Relaxed surfaces of Sb2TeGeGa4 (I-4)

Miller indices refer to the conventional cell with roughly a = 6.0 Å, c = 12.0 Å. A slab's termination, or an adsorbate's site, needn't be the most stable one. Unless it was free, the lattice is the bulk crystal's, which may come from another functional.

A (102) slab (20 Ga, 5 Ge, 10 Sb and 5 Te atoms), relaxed in r2SCAN+rVV10 with the first 8 atoms held:
40
Lattice="5.9702 0 0 0 16.8822 0 0 0 23.0098" pbc="T T F"
Ga 4.428 6.328 11.361
Sb 0 4.216 11.53
Sb 0 8.437 11.53
Ge 0 12.657 11.53
Ga 4.527 14.598 11.532
Te 0 16.878 11.53
Ga 4.357 2.155 11.649
Ga 4.599 10.666 11.579
Ge 0.306 0 6.821
Sb 0.224 8.375 6.949
Sb 0.259 12.73 6.987
Te 0.081 4.218 7.135
Ga 4.971 14.982 7.644
Ga 4.952 1.814 7.722
Ga 4.984 10.572 7.667
Ga 4.724 6.41 7.85
Ga 1.374 16.866 9.079
Ga 1.481 8.264 9.325
Sb 2.954 2.085 9.394
Ga 1.57 4.316 9.393
Ge 2.926 6.321 9.432
Te 2.962 10.548 9.41
Ga 1.302 12.75 9.443
Sb 2.994 14.784 9.379
Ga 1.402 12.621 13.531
Sb 2.956 10.505 13.647
Sb 2.908 14.778 13.63
Ge 2.961 2.131 13.652
Te 3 6.326 13.681
Ga 1.555 0.161 13.821
Ga 1.478 4.058 13.757
Ga 1.29 8.446 13.873
Ga 4.749 2.125 15.265
Ga 4.929 10.231 15.342
Ga 4.862 14.875 15.315
Ga 5.094 6.477 15.435
Te 0.116 12.621 15.925
Sb 0.193 0.064 16.128
Sb 0.202 4.178 16.088
Ge 0.36 8.445 16.207

A (102) slab (40 Ga, 10 Ge, 20 Sb and 10 Te atoms), relaxed in r2SCAN+rVV10 with the first 32 atoms held:
80
Lattice="11.9405 0 0 0 16.8822 0 0 0 24.8313" pbc="T T F"
Ga 4.428 6.328 11.361
Ga 10.398 6.328 11.361
Sb 0 4.216 11.53
Sb 5.97 4.216 11.53
Sb 0 8.437 11.53
Sb 5.97 8.437 11.53
Ge 0 12.657 11.53
Ge 5.97 12.657 11.53
Ga 4.527 14.598 11.532
Ga 10.498 14.598 11.532
Te 0 16.878 11.53
Te 5.97 16.878 11.53
Ga 4.357 2.155 11.649
Ga 10.327 2.155 11.649
Ga 4.599 10.666 11.579
Ga 10.569 10.666 11.579
Ga 1.443 12.658 13.471
Ga 7.413 12.658 13.471
Ge 2.985 2.105 13.64
Ge 8.955 2.105 13.64
Ga 1.542 4.046 13.642
Ga 7.513 4.046 13.642
Te 2.985 6.326 13.64
Te 8.955 6.326 13.64
Sb 2.985 10.546 13.64
Sb 8.955 10.546 13.64
Sb 2.985 14.767 13.64
Sb 8.955 14.767 13.64
Ga 1.614 0.114 13.689
Ga 7.584 0.114 13.689
Ga 1.371 8.484 13.759
Ga 7.342 8.484 13.759
Ge 0.29 16.864 6.831
Ge 6.241 16.739 6.861
Sb 0.267 8.374 6.976
Sb 6.168 8.483 6.99
Sb 0.309 12.714 7.038
Te 0.088 4.227 7.138
Te 6.054 4.159 7.15
Sb 5.546 12.236 7.443
Ga 4.963 1.741 7.738
Ga 10.94 1.825 7.719
Ga 10.993 10.559 7.7
Ga 10.965 14.939 7.679
Ga 4.81 6.482 7.848
Ga 4.958 14.796 7.752
Ga 10.707 6.434 7.875
Ga 1.363 0.031 9.074
Ga 7.36 16.839 9.076
Ga 7.398 8.244 9.267
Ga 1.582 8.391 9.334
Te 3.219 10.666 9.262
Sb 2.955 2.113 9.399
Sb 8.934 2.072 9.394
Ga 7.537 4.303 9.375
Ga 1.581 4.376 9.384
Ge 8.888 6.323 9.444
Ge 2.963 6.377 9.407
Te 8.94 10.516 9.421
Ga 7.222 12.678 9.426
Sb 8.935 14.725 9.363
Sb 2.932 14.81 9.436
Ga 1.391 12.649 9.494
Ga 4.816 2.065 15.238
Ga 10.768 2.131 15.23
Ga 5.021 6.411 15.332
Ga 10.958 10.271 15.319
Ga 4.998 10.365 15.34
Ga 4.923 14.899 15.339
Ga 10.922 14.907 15.31
Ga 10.913 6.485 15.611
Te 0.185 12.647 15.902
Sb 0.232 4.2 16.006
Sb 6.228 4.232 16.014
Ge 6.239 8.37 16.031
Te 6.189 12.66 15.962
Sb 0.3 0.099 16.051
Sb 6.298 0.062 16.084
Ge 0.394 8.453 16.12
Ga 8.312 6.735 16.672

A (102) slab (32 Ga, 8 Ge, 16 Sb and 8 Te atoms), relaxed in r2SCAN+rVV10 with the first 19 atoms held:
64
Lattice="5.9702 0 0 0 16.8822 0 0 0 29.3406" pbc="T T F"
Ga 4.357 2.155 11.649
Ga 4.599 10.666 11.579
Ga 1.443 12.658 13.471
Ge 2.985 2.105 13.64
Ga 1.542 4.046 13.642
Te 2.985 6.326 13.64
Sb 2.985 10.546 13.64
Sb 2.985 14.767 13.64
Ga 1.614 0.114 13.689
Ga 1.371 8.484 13.759
Ga 4.428 2.106 15.581
Sb 0 4.214 15.751
Ga 4.599 6.444 15.799
Ge 0 8.435 15.751
Ga 4.527 10.375 15.752
Te 0 12.655 15.751
Sb 0 16.876 15.751
Ga 4.357 14.814 15.87
Ga 1.443 8.435 17.691
Ge 0.31 0.004 6.777
Sb 0.235 8.378 6.909
Sb 0.267 12.737 6.943
Te 0.102 4.22 7.101
Ga 5.001 10.578 7.639
Ga 4.981 14.988 7.62
Ga 4.969 1.816 7.697
Ga 4.747 6.412 7.829
Ga 1.39 16.876 9.026
Ga 1.506 8.271 9.275
Sb 2.976 2.086 9.382
Ga 1.595 4.318 9.35
Ge 2.947 6.325 9.414
Te 2.982 10.552 9.387
Ga 1.318 12.752 9.396
Sb 3.003 14.794 9.356
Ga 4.434 6.332 11.354
Te 0.03 0.003 11.473
Sb 0.023 4.213 11.485
Sb 0.028 8.442 11.478
Ge 0.022 12.661 11.475
Ga 4.532 14.609 11.511
Te 3.017 2.116 17.933
Sb 3.019 6.331 17.926
Sb 3.019 10.531 17.91
Ga 1.634 12.766 17.913
Ge 3.006 14.769 17.9
Ga 1.559 16.72 17.864
Ga 1.368 4.274 18.002
Ga 4.404 14.729 19.9
Sb 5.925 0 19.978
Ge 0.003 4.24 20.021
Te 0.039 8.439 20.035
Sb 5.96 12.612 19.986
Ga 4.497 6.172 20.147
Ga 4.581 2.264 20.222
Ga 4.294 10.555 20.255
Ga 1.797 4.234 21.632
Ga 1.907 0.098 21.672
Ga 1.958 12.338 21.692
Ga 2.126 8.59 21.797
Te 3.122 14.725 22.293
Sb 3.197 2.168 22.511
Sb 3.204 6.293 22.468
Ge 3.354 10.559 22.583
